Relaxed point defects in Rb2Cu2SnTe4 (Ibam)

Each is one defect in a periodic cell, named by the atoms that it adds and removes. Nearby atoms may have rearranged, and its site needn't be the most stable one. Unless it was free, the lattice is the bulk crystal's, which may come from another functional.

One Cu vacancy (Cu15Rb16Sn8Te32), relaxed in r2SCAN+rVV10:
71
Lattice="11.8204 0 0 0 -12.9484 0 11.8204 -12.9484 -15.1412" pbc="T T T"
Rb 22.127 -20.96 -15.129
Rb 16.234 -20.941 -15.128
Rb 16.32 -14.459 -15.093
Rb 13.238 -24.315 -15.042
Rb 22.224 -14.427 -15.035
Te 13.348 -21.122 -13.076
Te 16.304 -17.689 -13.005
Te 16.293 -11.293 -12.964
Te 19.2 -21.16 -12.917
Te 10.416 -17.783 -12.942
Te 19.244 -14.759 -12.913
Te 13.341 -14.695 -12.886
Te 10.269 -11.118 -12.852
Cu 14.859 -22.49 -11.487
Sn 11.85 -19.601 -11.365
Sn 17.756 -19.387 -11.367
Cu 8.994 -16.355 -11.354
Cu 14.844 -16.351 -11.357
Sn 20.654 -12.914 -11.397
Cu 17.707 -9.831 -11.363
Cu 11.743 -16.084 -11.346
Cu 17.619 -16.052 -11.349
Sn 14.759 -12.904 -11.293
Cu 8.82 -22.497 -11.232
Te 13.377 -11.065 -9.852
Te 16.271 -21.124 -9.805
Te 13.255 -17.736 -9.829
Te 19.175 -17.63 -9.775
Te 10.295 -14.643 -9.76
Te 10.314 -21.098 -9.656
Te 16.192 -14.692 -9.716
Te 19.159 -11.254 -9.748
Rb 10.427 -11.386 -7.728
Rb 10.285 -17.901 -7.647
Rb 16.18 -17.908 -7.62
Rb 13.243 -14.494 -7.572
Rb 16.269 -11.443 -7.564
Rb 7.407 -8.031 -7.569
Rb 7.343 -14.502 -7.535
Rb 13.329 -8.045 -7.539
Te 10.337 -14.758 -5.354
Te 7.475 -11.271 -5.426
Te 13.321 -11.301 -5.409
Te 4.459 -8.286 -5.366
Te 7.331 -4.798 -5.418
Te 13.239 -4.789 -5.428
Te 4.408 -14.741 -5.334
Te 10.347 -8.275 -5.348
Cu 6.06 -16.038 -3.767
Cu 11.965 -16.042 -3.761
Sn 3.008 -12.946 -3.763
Sn 8.96 -12.947 -3.792
Cu 6.064 -9.869 -3.798
Cu 11.944 -9.844 -3.801
Cu 14.629 -9.582 -3.807
Sn 5.843 -6.48 -3.794
Sn 11.75 -6.468 -3.797
Cu 8.736 -3.378 -3.799
Cu 14.628 -3.376 -3.791
Cu 8.753 -9.588 -3.75
Te 7.463 -14.612 -2.154
Te 10.354 -11.166 -2.205
Te 4.408 -11.135 -2.215
Te 7.341 -8.148 -2.159
Te 13.256 -8.143 -2.184
Te 4.456 -4.675 -2.226
Te 10.369 -4.67 -2.215
Te 13.351 -14.627 -2.127
Rb 7.384 -11.394 -0.03
Rb 1.53 -4.92 -0.01
Rb 7.463 -4.905 -0.032
